Relaxed structures: P63/mmc Ti3SiC2(0001) on P63/mmc Pt2B(0001)

7 cells of Ti3SiC2(0001) on 7 of Pt2B(0001), with [5-1-40] along [5-4-10]; the film is strained by −4.7% and −4.7% in the plane and +3.0% along its normal. The learned potential PET-MAD placed the film on the substrate, for up to three pairs of terminations. DFT then relaxed up to 6 Å on each side of the interface, with the rest of the substrate held and the rest of the film rigid, and the same atoms of each slab alone.

The interface (21 B, 28 C, 42 Pt, 14 Si and 42 Ti atoms), relaxed in r2SCAN+rVV10:
147
Lattice="-1.4616 7.5949 0 -5.8465 -5.0633 0 0 0 44.8" pbc="T T F"
Pt -5.844 -3.38 6.622
Pt -4.383 -0.848 6.622
Pt -1.46 -0.848 6.622
Pt -5.845 1.683 6.622
Pt -2.921 1.683 6.622
Pt -4.383 4.215 6.622
Pt -1.46 4.215 6.622
B -5.842 -1.689 7.964
B -2.918 -1.689 7.964
B -4.38 0.843 7.964
B -1.457 0.843 7.964
B -5.842 3.375 7.964
B -2.918 3.375 7.964
B -1.457 5.906 7.964
Pt -5.843 -3.373 9.417
Pt -4.381 -0.841 9.417
Pt -1.458 -0.841 9.417
Pt -5.843 1.691 9.417
Pt -2.92 1.691 9.417
Pt -4.381 4.222 9.417
Pt -1.458 4.222 9.417
Pt -5.846 -1.688 11.791
Pt -2.923 -1.688 11.791
Pt -4.385 0.844 11.791
Pt -1.462 0.844 11.791
Pt -5.846 3.376 11.791
Pt -2.923 3.375 11.791
Pt -1.462 5.907 11.791
B -5.846 -3.376 13.177
B -4.385 -0.844 13.177
B -1.462 -0.844 13.177
B -5.846 1.688 13.177
B -2.923 1.688 13.177
B -4.385 4.219 13.177
B -1.462 4.219 13.177
Pt -5.846 -1.688 14.564
Pt -2.923 -1.688 14.564
Pt -4.385 0.844 14.564
Pt -1.462 0.844 14.564
Pt -5.846 3.376 14.564
Pt -2.923 3.375 14.564
Pt -1.462 5.907 14.564
Pt -5.859 -3.382 16.948
Pt -1.468 -0.895 16.943
Pt -1.506 4.221 16.949
Pt -4.421 -0.848 16.961
Pt -5.849 1.7 16.973
Pt -2.916 1.664 16.952
Pt -4.37 4.233 16.953
B -5.924 -1.719 18.211
B -4.387 0.841 18.248
B -1.424 0.781 18.201
B -5.847 3.436 18.208
B -2.978 -1.629 18.285
B -2.977 3.303 18.291
B -1.401 5.896 18.287
Pt -1.362 -0.944 19.716
Pt -4.688 -0.772 19.73
Pt -2.85 1.429 19.721
Pt -1.617 4.158 19.724
Pt -4.402 4.368 19.728
Pt -5.869 -3.394 19.776
Pt -5.647 1.894 19.752
Ti -1.114 0.337 22.035
Ti -0.666 3.197 22.035
Ti -5.712 3.904 22.036
Ti -3.771 -0.777 22.068
Ti -6.142 0.982 22.055
Ti -3.439 2.152 22.064
Ti -2.982 5.01 22.053
C -4.85 -2.105 23.166
C -2.131 -1.015 23.197
C -4.451 0.787 23.16
C -1.743 1.89 23.167
C -6.753 2.583 23.165
C -4.043 3.696 23.198
C -1.321 4.749 23.202
Ti -5.911 -3.431 24.5
Ti -3.193 -2.344 24.504
Ti -5.491 -0.545 24.504
Ti -2.774 0.553 24.504
Ti -5.084 2.356 24.504
Ti -2.365 3.441 24.503
Ti -1.941 6.331 24.502
C -4.242 -3.672 25.791
C -3.822 -0.777 25.795
C -1.108 0.306 25.792
C -6.119 1.027 25.795
C -3.408 2.114 25.795
C -0.691 3.197 25.792
C -2.987 5.008 25.799
Ti -4.867 -2.105 26.947
Ti -2.153 -1.02 26.947
Ti -4.449 0.788 26.947
Ti -1.735 1.873 26.947
Ti -6.746 2.596 26.947
Ti -4.032 3.681 26.947
Ti -1.317 4.766 26.947
Si -5.909 -3.431 29.023
Si -3.194 -2.346 29.023
Si -5.491 -0.538 29.023
Si -2.777 0.547 29.023
Si -5.074 2.355 29.023
Si -2.359 3.441 29.023
Si -1.941 6.334 29.023
Ti -4.865 -2.105 31.099
Ti -2.151 -1.02 31.099
Ti -4.448 0.788 31.099
Ti -1.733 1.873 31.099
Ti -6.744 2.597 31.099
Ti -4.03 3.682 31.099
Ti -1.315 4.767 31.099
C -3.822 -0.779 32.257
C -1.108 0.306 32.257
C -6.119 1.029 32.257
C -3.404 2.114 32.257
C -0.69 3.199 32.257
C -5.701 3.922 32.257
C -2.987 5.007 32.257
Ti -5.911 -3.431 33.565
Ti -3.197 -2.345 33.565
Ti -5.494 -0.537 33.565
Ti -2.779 0.548 33.565
Ti -5.076 2.356 33.565
Ti -2.362 3.441 33.565
Ti -1.944 6.334 33.565
C -4.868 -2.107 34.877
C -2.153 -1.021 34.877
C -4.45 0.787 34.877
C -1.736 1.872 34.877
C -6.747 2.595 34.877
C -4.032 3.68 34.877
C -1.318 4.765 34.877
Ti -4.241 -3.673 36.04
Ti -3.823 -0.78 36.04
Ti -1.109 0.305 36.04
Ti -6.12 1.029 36.04
Ti -3.405 2.114 36.04
Ti -0.691 3.199 36.04
Ti -2.988 5.007 36.04
Si -5.912 -3.426 38.173
Si -3.198 -2.341 38.173
Si -5.495 -0.533 38.173
Si -2.78 0.552 38.173
Si -5.077 2.36 38.173
Si -2.362 3.445 38.173
Si -1.945 6.339 38.173

The strained slab of P63/mmc Ti3SiC2(0001) alone (28 C, 14 Si and 42 Ti atoms), relaxed in r2SCAN+rVV10:
84
Lattice="-1.4616 7.5949 0 -5.8465 -5.0633 0 0 0 30.24" pbc="T T F"
Ti -4.248 -3.675 7.081
Ti -3.831 -0.782 7.08
Ti -1.117 0.303 7.08
Ti -6.128 1.026 7.081
Ti -3.413 2.111 7.081
Ti -0.698 3.196 7.081
Ti -2.996 5.005 7.081
C -4.875 -2.108 8.19
C -2.161 -1.023 8.19
C -4.458 0.785 8.19
C -1.743 1.87 8.19
C -6.755 2.593 8.19
C -4.04 3.678 8.189
C -1.326 4.763 8.19
Ti -5.919 -3.434 9.524
Ti -3.205 -2.35 9.524
Ti -5.502 -0.541 9.524
Ti -2.787 0.544 9.524
Ti -5.084 2.352 9.524
Ti -2.37 3.437 9.524
Ti -1.952 6.33 9.524
C -4.249 -3.675 10.816
C -3.831 -0.782 10.816
C -1.117 0.303 10.816
C -6.128 1.026 10.816
C -3.414 2.111 10.816
C -0.699 3.196 10.816
C -2.996 5.004 10.816
Ti -4.875 -2.109 11.968
Ti -2.161 -1.024 11.968
Ti -4.458 0.785 11.968
Ti -1.743 1.87 11.968
Ti -6.754 2.593 11.968
Ti -4.04 3.678 11.968
Ti -1.325 4.763 11.968
Si -5.917 -3.434 14.044
Si -3.203 -2.349 14.044
Si -5.499 -0.541 14.044
Si -2.785 0.544 14.044
Si -5.082 2.352 14.044
Si -2.367 3.437 14.044
Si -1.95 6.33 14.044
Ti -4.873 -2.108 16.12
Ti -2.159 -1.023 16.12
Ti -4.456 0.785 16.12
Ti -1.741 1.87 16.12
Ti -6.753 2.593 16.12
Ti -4.038 3.678 16.12
Ti -1.324 4.763 16.12
C -4.248 -3.676 17.278
C -3.83 -0.783 17.278
C -1.116 0.302 17.278
C -6.127 1.026 17.278
C -3.413 2.111 17.278
C -0.698 3.196 17.278
C -2.995 5.004 17.278
Ti -5.92 -3.434 18.586
Ti -3.205 -2.349 18.586
Ti -5.502 -0.541 18.586
Ti -2.788 0.544 18.586
Ti -5.084 2.353 18.586
Ti -2.37 3.438 18.586
Ti -1.952 6.331 18.586
C -4.876 -2.11 19.898
C -2.161 -1.025 19.898
C -4.458 0.783 19.898
C -1.744 1.869 19.898
C -6.755 2.592 19.898
C -4.041 3.677 19.898
C -1.326 4.762 19.898
Ti -4.249 -3.676 21.061
Ti -3.831 -0.783 21.061
Ti -1.117 0.302 21.061
Ti -6.128 1.025 21.061
Ti -3.414 2.11 21.061
Ti -0.699 3.195 21.061
Ti -2.996 5.004 21.061
Si -5.92 -3.429 23.194
Si -3.206 -2.345 23.194
Si -5.503 -0.536 23.194
Si -2.788 0.549 23.194
Si -5.085 2.357 23.194
Si -2.371 3.442 23.194
Si -1.953 6.335 23.194

The interface (21 B, 28 C, 42 Pt, 14 Si and 42 Ti atoms), relaxed in r2SCAN+rVV10:
147
Lattice="-1.4616 7.5949 0 -5.8465 -5.0633 0 0 0 44.8" pbc="T T F"
Pt -5.844 -3.38 6.722
Pt -4.383 -0.848 6.722
Pt -1.46 -0.848 6.722
Pt -5.845 1.683 6.722
Pt -2.921 1.683 6.722
Pt -4.383 4.215 6.722
Pt -1.46 4.215 6.722
B -5.842 -1.689 8.064
B -2.918 -1.689 8.064
B -4.38 0.843 8.064
B -1.457 0.843 8.064
B -5.842 3.375 8.064
B -2.918 3.375 8.064
B -1.457 5.906 8.064
Pt -5.843 -3.373 9.517
Pt -4.381 -0.841 9.517
Pt -1.458 -0.841 9.517
Pt -5.843 1.691 9.517
Pt -2.92 1.691 9.517
Pt -4.381 4.222 9.517
Pt -1.458 4.222 9.517
Pt -5.846 -1.688 11.891
Pt -2.923 -1.688 11.891
Pt -4.385 0.844 11.891
Pt -1.462 0.844 11.891
Pt -5.846 3.376 11.891
Pt -2.923 3.375 11.891
Pt -1.462 5.907 11.891
B -5.846 -3.376 13.277
B -4.385 -0.844 13.277
B -1.462 -0.844 13.277
B -5.846 1.688 13.277
B -2.923 1.688 13.277
B -4.385 4.219 13.277
B -1.462 4.219 13.277
Pt -5.846 -1.688 14.664
Pt -2.923 -1.688 14.664
Pt -4.385 0.844 14.664
Pt -1.462 0.844 14.664
Pt -5.846 3.376 14.664
Pt -2.923 3.375 14.664
Pt -1.462 5.907 14.664
Pt -5.855 -3.374 17.03
Pt -4.37 -0.856 17.029
Pt -5.827 1.688 17.032
Pt -2.921 1.697 17.034
Pt -4.384 4.212 17.034
Pt -1.449 4.235 17.028
Pt -1.454 -0.845 17.22
B -5.84 -1.686 18.349
B -4.369 0.841 18.327
B -5.848 3.369 18.326
B -2.92 3.385 18.324
B -2.922 -1.693 18.372
B -1.457 0.85 18.373
B -1.447 5.906 18.371
Pt -5.785 -3.398 19.755
Pt -4.382 -0.785 19.754
Pt -5.873 1.653 19.785
Pt -2.871 1.678 19.785
Pt -1.505 4.185 19.754
Pt -4.392 4.26 19.787
Pt -1.457 -0.839 20.709
Si -4.376 2.539 21.912
Si -2.209 1.002 22.02
Si -6.794 1.427 22.017
Si -4.129 5.18 22.019
Si -5.304 -3.243 22.088
Si -4.759 -0.435 22.085
Si -1.618 3.692 22.087
Ti -1.454 -0.84 24.01
Ti -4.172 -1.935 24.117
Ti -6.456 -0.115 24.116
Ti -3.767 0.974 24.099
Ti -1.043 2.062 24.117
Ti -6.036 2.789 24.098
Ti -3.329 3.845 24.099
C -3.11 -0.6 25.218
C -0.417 0.475 25.219
C -2.295 5.201 25.219
C -5.838 -1.683 25.264
C -5.422 1.214 25.255
C -2.709 2.291 25.256
C -4.998 4.102 25.256
Ti -2.078 0.722 26.543
Ti -7.096 1.453 26.542
Ti -3.955 5.433 26.543
Ti -5.214 -3.254 26.556
Ti -4.79 -0.356 26.555
Ti -4.376 2.536 26.558
Ti -1.665 3.625 26.556
C -4.168 -1.924 27.848
C -1.454 -0.839 27.848
C -6.465 -0.116 27.848
C -3.75 0.969 27.848
C -1.036 2.054 27.848
C -6.047 2.778 27.848
C -3.333 3.863 27.848
Ti -5.838 -1.683 29.005
Ti -3.124 -0.598 29.005
Ti -0.409 0.487 29.005
Ti -5.421 1.21 29.005
Ti -2.706 2.295 29.005
Ti -5.003 4.104 29.005
Ti -2.289 5.189 29.005
Si -5.21 -3.248 31.081
Si -4.793 -0.355 31.081
Si -2.078 0.73 31.081
Si -7.09 1.453 31.081
Si -4.375 2.538 31.081
Si -1.661 3.623 31.081
Si -3.957 5.432 31.081
Ti -5.838 -1.681 33.158
Ti -3.123 -0.596 33.158
Ti -0.409 0.488 33.158
Ti -5.42 1.212 33.158
Ti -2.706 2.297 33.158
Ti -5.002 4.105 33.158
Ti -2.288 5.19 33.158
C -4.168 -1.924 34.311
C -1.453 -0.839 34.311
C -6.464 -0.115 34.311
C -3.75 0.969 34.311
C -1.036 2.054 34.311
C -6.047 2.778 34.311
C -3.332 3.863 34.311
Ti -5.214 -3.249 35.61
Ti -2.499 -2.164 35.61
Ti -4.796 -0.356 35.61
Ti -2.082 0.729 35.61
Ti -7.093 1.453 35.61
Ti -4.378 2.537 35.61
Ti -1.664 3.622 35.61
C -5.84 -1.684 36.956
C -3.126 -0.599 36.956
C -0.411 0.486 36.956
C -5.422 1.21 36.956
C -2.708 2.295 36.956
C -5.005 4.103 36.956
C -2.29 5.188 36.956
Ti -4.172 -1.925 38.079
Ti -1.457 -0.84 38.079
Ti -6.469 -0.116 38.079
Ti -3.754 0.969 38.079
Ti -1.04 2.054 38.079
Ti -6.051 2.777 38.079
Ti -3.336 3.862 38.079

The strained slab of P63/mmc Ti3SiC2(0001) alone (28 C, 14 Si and 42 Ti atoms), relaxed in r2SCAN+rVV10:
84
Lattice="-1.4616 7.5949 0 -5.8465 -5.0633 0 0 0 30.24" pbc="T T F"
Si -5.218 -2.636 6.946
Si -2.542 0.601 6.978
Si -6.471 1.219 7.059
Si -4.299 4.837 7.142
Si -4.714 -0.359 7.204
Si -4.027 2.433 7.195
Si -1.954 4.257 7.156
Ti -1.443 -0.88 9.113
Ti -1.072 2.067 9.118
Ti -6.005 2.805 9.165
Ti -4.164 -1.916 9.316
Ti -6.449 -0.119 9.324
Ti -3.767 0.957 9.331
Ti -3.331 3.855 9.355
C -0.415 0.487 10.267
C -5.853 -1.71 10.397
C -3.087 -0.61 10.398
C -5.43 1.235 10.423
C -2.683 2.283 10.416
C -5.015 4.095 10.429
C -2.287 5.209 10.418
Ti -5.225 -3.264 11.685
Ti -4.792 -0.361 11.725
Ti -2.059 0.72 11.679
Ti -7.096 1.469 11.685
Ti -4.379 2.534 11.725
Ti -1.656 3.614 11.718
Ti -3.951 5.434 11.719
C -4.165 -1.926 13.004
C -1.451 -0.841 13.004
C -6.462 -0.118 13.004
C -3.748 0.967 13.004
C -1.033 2.052 13.004
C -6.045 2.776 13.004
C -3.33 3.861 13.004
Ti -5.836 -1.685 14.16
Ti -3.121 -0.6 14.16
Ti -0.407 0.485 14.16
Ti -5.418 1.208 14.16
Ti -2.704 2.293 14.16
Ti -5 4.102 14.16
Ti -2.286 5.187 14.16
Si -5.208 -3.25 16.237
Si -4.79 -0.357 16.237
Si -2.076 0.728 16.237
Si -7.087 1.451 16.237
Si -4.372 2.536 16.237
Si -1.658 3.621 16.237
Si -3.955 5.43 16.237
Ti -5.835 -1.683 18.314
Ti -3.121 -0.598 18.314
Ti -0.406 0.486 18.314
Ti -5.417 1.21 18.314
Ti -2.703 2.295 18.314
Ti -5 4.103 18.314
Ti -2.285 5.188 18.314
C -4.165 -1.926 19.466
C -1.45 -0.841 19.466
C -6.462 -0.117 19.466
C -3.747 0.968 19.466
C -1.033 2.053 19.466
C -6.044 2.776 19.466
C -3.33 3.861 19.466
Ti -5.211 -3.251 20.766
Ti -4.793 -0.358 20.766
Ti -2.079 0.727 20.766
Ti -7.09 1.45 20.766
Ti -4.376 2.535 20.766
Ti -1.661 3.62 20.766
Ti -3.958 5.429 20.766
C -5.837 -1.686 22.112
C -3.123 -0.601 22.112
C -0.408 0.484 22.112
C -5.42 1.207 22.112
C -2.705 2.292 22.112
C -5.002 4.101 22.112
C -2.288 5.186 22.112
Ti -4.169 -1.927 23.234
Ti -1.455 -0.842 23.234
Ti -6.466 -0.118 23.234
Ti -3.751 0.967 23.234
Ti -1.037 2.052 23.234
Ti -6.048 2.775 23.234
Ti -3.334 3.86 23.234
